Relaxed point defects in SrTe3O8 (P42/m)

Each is one defect in a periodic cell, named by the atoms that it adds and removes. Nearby atoms may have rearranged, and its site needn't be the most stable one. Unless it was free, the lattice is the bulk crystal's, which may come from another functional.

Si in place of one Te atom (O32SiSr4Te11, charge -2), loosely relaxed in r2SCAN:
48
Lattice="0 6.8697 -6.7764 6.8697 0 -6.7764 -6.8697 0 -6.7764" pbc="T T T"
O -0.328 4.663 -16.905
O 1.677 6.082 -16.91
O -2.79 5.613 -15.641
Sr -0.074 6.787 -15.216
O -1.161 2.816 -14.824
O 1.162 4.055 -14.823
O 0.842 1.828 -13.553
Si -0.002 3.436 -13.553
O -0.844 5.045 -13.554
Te -2.897 5.351 -13.555
Te 3.905 5.376 -13.554
O -4.663 6.58 -13.553
O 2.23 6.552 -13.553
O -1.162 2.818 -12.284
O 1.161 4.056 -12.283
Sr 0.074 0.084 -11.89
Sr -0.075 6.786 -11.891
O 2.79 1.26 -11.466
O -2.789 5.614 -11.467
O 4.014 5.585 -11.488
Te -1.466 2.994 -10.332
Te 1.467 3.88 -10.333
Te 3.435 0.001 -10.151
O -1.677 0.791 -10.197
O 0.329 2.209 -10.202
O -0.328 4.665 -10.201
O 1.677 6.082 -10.198
Te 5.403 2.992 -9.998
Te -5.403 3.879 -9.996
O -4.081 1.26 -8.864
O 2.856 1.288 -8.843
O -2.857 5.583 -8.844
O -1.252 2.835 -8.122
O 1.253 4.04 -8.12
O -2.208 0.293 -6.778
O 4.639 0.321 -6.778
Te -3.975 1.523 -6.776
Te 2.964 1.496 -6.778
O 0.817 1.656 -6.777
Te 0 3.437 -6.777
O -0.818 5.217 -6.776
O -1.252 2.834 -5.434
O 1.252 4.038 -5.432
O 2.857 1.29 -4.711
Te 3.435 0.002 -3.403
O -1.677 0.79 -3.357
O 0.328 2.207 -3.353
Sr 0.074 0.085 -1.664

Si in place of one Te atom (O32SiSr4Te11), loosely relaxed in r2SCAN:
48
Lattice="0 6.8697 -6.7764 6.8697 0 -6.7764 -6.8697 0 -6.7764" pbc="T T T"
O -0.283 4.685 -16.982
O 1.678 6.115 -16.998
O -2.845 5.549 -15.628
Sr 0.022 6.806 -15.237
O -1.095 2.721 -14.869
O 1.27 4.207 -14.887
O 1.124 1.763 -13.553
Te 0.107 3.463 -13.553
O -0.858 5.164 -13.551
Te -3.051 5.324 -13.553
Te 3.905 5.431 -13.553
O -4.839 6.313 -13.551
O 2.227 6.606 -13.552
O -1.094 2.72 -12.238
O 1.271 4.205 -12.218
Sr -0.056 0.139 -11.863
Sr 0.022 6.811 -11.869
O 2.779 1.234 -11.765
O -2.845 5.549 -11.478
O 4.055 5.717 -11.467
Te 5.421 3.03 -10.208
Te -5.346 3.915 -10.198
Te -3.448 0.06 -10.062
O 0.35 2.256 -10.122
Te -1.449 3.032 -10.121
Te 1.523 3.917 -10.132
O -0.283 4.687 -10.125
O 1.678 6.116 -10.109
O -1.694 0.872 -10.041
O 2.846 1.355 -8.937
O -2.815 5.716 -8.863
O -4.091 1.233 -8.563
O -1.272 2.902 -8.097
O 1.329 3.991 -8.093
O -2.515 0.318 -6.776
O 4.647 0.373 -6.777
Si -4.163 0.958 -6.776
Te 2.968 1.521 -6.777
O 0.781 1.691 -6.78
Te 0.014 3.467 -6.777
O -0.779 5.23 -6.773
O -1.269 2.895 -5.457
O 1.332 3.986 -5.46
O 2.846 1.356 -4.615
Te -3.448 0.06 -3.491
O -1.693 0.871 -3.511
O 0.351 2.253 -3.43
Sr -0.055 0.135 -1.689

Si in place of one Te atom (O32SiSr4Te11, charge +2), loosely relaxed in r2SCAN:
48
Lattice="0 6.8697 -6.7764 6.8697 0 -6.7764 -6.8697 0 -6.7764" pbc="T T T"
Sr -0.223 6.677 -18.644
O -0.311 4.676 -16.979
O 1.689 6.103 -17.042
O -2.94 5.595 -15.662
O -1.211 2.777 -14.868
O 1.221 4.173 -14.881
Te 3.842 5.304 -13.731
Te -0.04 3.552 -13.563
O -0.95 5.277 -13.614
Te -3.101 5.374 -13.587
O 2.257 6.544 -13.587
O 0.929 1.784 -13.518
O -4.839 6.442 -13.406
O -1.289 2.878 -12.253
O 1.17 4.217 -12.236
Sr 0.01 6.865 -11.868
O 2.816 1.379 -11.579
O 4.139 5.497 -11.582
O -2.774 5.729 -11.592
O 0.322 2.215 -10.283
Te 3.488 6.718 -10.346
Te -1.475 3.013 -10.163
Te 5.403 2.998 -10.226
Te -5.382 3.912 -10.185
O -1.744 0.807 -10.107
Te 1.475 3.85 -10.148
O -0.302 4.662 -10.085
O 1.691 6.156 -10.115
O -2.834 5.595 -8.955
O 2.805 1.294 -8.907
Sr 0.052 0.079 -8.488
O -1.081 2.691 -8.167
O 1.378 3.976 -8.104
O -3.321 1.382 -7.528
O -2.356 0.43 -6.958
O 4.656 0.234 -6.855
O -0.839 5.087 -6.891
Te 3.026 1.472 -6.844
Te 0.053 3.393 -6.8
O 0.911 1.67 -6.747
Si -4.485 1.145 -6.353
O -1.186 2.758 -5.464
O 1.283 4.055 -5.457
O 2.873 1.268 -4.664
Te -3.449 0.038 -3.456
O -1.719 0.859 -3.437
O 0.347 2.237 -3.365
Sr -0.125 0.048 -1.687

Si in place of one Te atom (O32SiSr4Te11, charge +4), loosely relaxed in r2SCAN:
48
Lattice="0 6.8697 -6.7764 6.8697 0 -6.7764 -6.8697 0 -6.7764" pbc="T T T"
O -0.382 4.708 -17.088
O 1.694 6.057 -17.039
O -2.801 5.583 -15.594
Sr 0.001 6.791 -15.249
O 1.157 4.301 -14.903
O -1.023 2.648 -14.275
O 1.197 2.074 -13.552
Si 0.314 3.674 -13.555
O -0.804 5.051 -13.554
Te -2.908 5.228 -13.553
Te 3.851 5.345 -13.554
O -4.77 6.403 -13.555
O 2.204 6.528 -13.555
O -1.026 2.648 -12.836
O 1.155 4.302 -12.206
Sr -0.097 0.068 -11.88
Sr 0.002 6.794 -11.861
O 2.888 1.396 -11.625
O -2.801 5.585 -11.515
O 4.04 5.55 -11.468
O 0.204 2.312 -10.369
Te 5.323 3.03 -10.407
Te 1.394 3.965 -10.23
Te -3.403 6.833 -10.172
Te 3.466 6.831 -10.161
O -1.717 0.865 -10.106
Te -5.474 3.964 -10.102
O 1.692 6.056 -10.068
O -0.385 4.708 -10.023
Te -1.546 3.031 -9.927
O 2.796 1.263 -8.921
O -2.824 5.554 -8.866
O -3.982 1.396 -8.707
O -1.291 2.769 -8.058
O 1.36 3.947 -8.125
O -2.263 0.281 -6.778
O 4.624 0.261 -6.776
Te -3.978 1.213 -6.778
Te 2.93 1.441 -6.778
O 0.784 1.659 -6.781
Te 0.097 3.448 -6.778
O -0.788 5.124 -6.776
O -1.289 2.765 -5.5
O 1.363 3.944 -5.433
O 2.794 1.261 -4.634
O -1.716 0.866 -3.451
O 0.204 2.312 -3.188
Sr -0.101 0.064 -1.675

Si in place of one Te atom (O32SiSr4Te11, charge -1, atomic moments summing to 0.9 μB), loosely relaxed in r2SCAN:
48
Lattice="0 6.8697 -6.7764 6.8697 0 -6.7764 -6.8697 0 -6.7764" pbc="T T T"
O -0.34 4.662 -16.908
O 1.68 6.059 -16.909
O -2.794 5.609 -15.641
Sr -0.066 6.803 -15.213
O -1.175 2.794 -14.835
O 1.175 4.079 -14.835
O 0.834 1.845 -13.553
Si -0.001 3.435 -13.553
O -0.833 5.026 -13.554
Te -2.924 5.362 -13.555
Te 3.896 5.374 -13.554
O -4.669 6.584 -13.553
O 2.23 6.559 -13.553
O -1.175 2.793 -12.272
O 1.175 4.078 -12.272
Sr 0.066 0.069 -11.893
Sr -0.068 6.806 -11.893
O 2.793 1.264 -11.467
O -2.792 5.61 -11.469
O 4.023 5.591 -11.485
Te -1.452 2.975 -10.317
Te 1.454 3.898 -10.319
Te 3.435 0.001 -10.156
O -1.68 0.813 -10.198
O 0.339 2.21 -10.199
O -0.339 4.663 -10.199
O 1.679 6.06 -10.201
Te 5.416 2.974 -10.011
Te -5.418 3.897 -10.013
O -4.078 1.262 -8.862
O 2.846 1.282 -8.846
O -2.847 5.588 -8.847
O -1.269 2.822 -8.111
O 1.267 4.055 -8.109
O -2.2 0.289 -6.778
O 4.637 0.315 -6.779
Te -3.945 1.512 -6.777
Te 2.971 1.501 -6.778
O 0.818 1.67 -6.779
Te -0.001 3.438 -6.777
O -0.819 5.205 -6.775
O -1.267 2.819 -5.444
O 1.269 4.052 -5.442
O 2.847 1.285 -4.708
Te 3.434 0.002 -3.399
O -1.679 0.812 -3.354
O 0.339 2.209 -3.355
Sr 0.068 0.066 -1.661

Si in place of one Te atom (O32SiSr4Te11, charge +1, atomic moments summing to 0.9 μB), loosely relaxed in r2SCAN:
48
Lattice="0 6.8697 -6.7764 6.8697 0 -6.7764 -6.8697 0 -6.7764" pbc="T T T"
O -0.288 4.676 -16.99
O 1.686 6.096 -17.022
O -2.809 5.573 -15.612
Sr 0.033 6.795 -15.243
O -1.125 2.724 -14.87
O 1.264 4.202 -14.888
O 1.092 1.757 -13.553
Te 0.091 3.468 -13.554
O -0.875 5.158 -13.552
Te -3.077 5.298 -13.553
Te 3.889 5.416 -13.553
O -4.85 6.306 -13.552
O 2.219 6.599 -13.553
O -1.124 2.723 -12.238
O 1.264 4.201 -12.217
Sr -0.088 0.101 -11.865
Sr 0.035 6.799 -11.863
O 2.806 1.249 -11.791
O -2.811 5.572 -11.495
O 4.053 5.709 -11.459
Te 5.432 3.012 -10.207
Te -5.356 3.906 -10.201
Te -3.448 0.055 -10.067
O 0.354 2.244 -10.133
Te -1.439 3.014 -10.122
Te 1.515 3.907 -10.129
O -0.287 4.677 -10.117
O 1.687 6.096 -10.083
O -1.703 0.886 -10.043
O 2.828 1.346 -8.946
O -2.818 5.708 -8.871
O -4.062 1.249 -8.536
O -1.285 2.89 -8.101
O 1.337 3.977 -8.094
O -2.539 0.314 -6.775
O 4.637 0.358 -6.777
Si -4.191 0.962 -6.775
Te 2.964 1.513 -6.777
O 0.77 1.682 -6.779
Te 0.009 3.453 -6.776
O -0.786 5.207 -6.774
O -1.283 2.885 -5.454
O 1.338 3.972 -5.459
O 2.827 1.347 -4.606
Te -3.449 0.054 -3.486
O -1.704 0.884 -3.51
O 0.355 2.241 -3.419
Sr -0.087 0.098 -1.687

Si in place of one Te atom (O32SiSr4Te11, charge +3, atomic moments summing to 0.9 μB), loosely relaxed in r2SCAN:
48
Lattice="0 6.8697 -6.7764 6.8697 0 -6.7764 -6.8697 0 -6.7764" pbc="T T T"
O -0.337 4.689 -17.069
O 1.7 6.092 -17.034
Te -3.409 6.844 -16.938
O -2.804 5.595 -15.594
Sr -0.001 6.758 -15.251
O 1.15 4.306 -14.892
O -1.049 2.655 -14.252
O 1.149 2.059 -13.554
Si 0.33 3.738 -13.554
O -0.873 5.079 -13.555
Te -2.902 5.238 -13.555
Te 3.862 5.351 -13.554
O -4.818 6.411 -13.554
O 2.208 6.53 -13.554
O -1.051 2.656 -12.858
O 1.149 4.305 -12.216
Sr -0.086 0.011 -11.86
Sr 0 6.759 -11.859
O 2.876 1.408 -11.635
O -2.805 5.595 -11.517
O 4.058 5.567 -11.468
O 0.217 2.289 -10.359
Te 5.357 3.039 -10.411
Te 1.47 3.924 -10.255
Te -3.408 6.844 -10.171
O -1.712 0.851 -10.097
Te -5.4 3.924 -10.078
O 1.7 6.091 -10.074
O -0.337 4.689 -10.04
Te -1.513 3.04 -9.923
O 2.821 1.278 -8.907
O -2.809 5.569 -8.865
O -3.994 1.407 -8.696
O -1.299 2.775 -8.055
O 1.319 3.937 -8.128
O -2.307 0.305 -6.778
O 4.625 0.273 -6.777
Te -4.026 1.218 -6.778
Te 2.91 1.451 -6.779
O 0.775 1.643 -6.78
Te 0.106 3.452 -6.778
O -0.803 5.126 -6.776
O -1.298 2.772 -5.503
O 1.319 3.933 -5.427
O 2.819 1.278 -4.647
O -1.712 0.852 -3.46
O 0.217 2.288 -3.196
Sr -0.088 0.007 -1.696
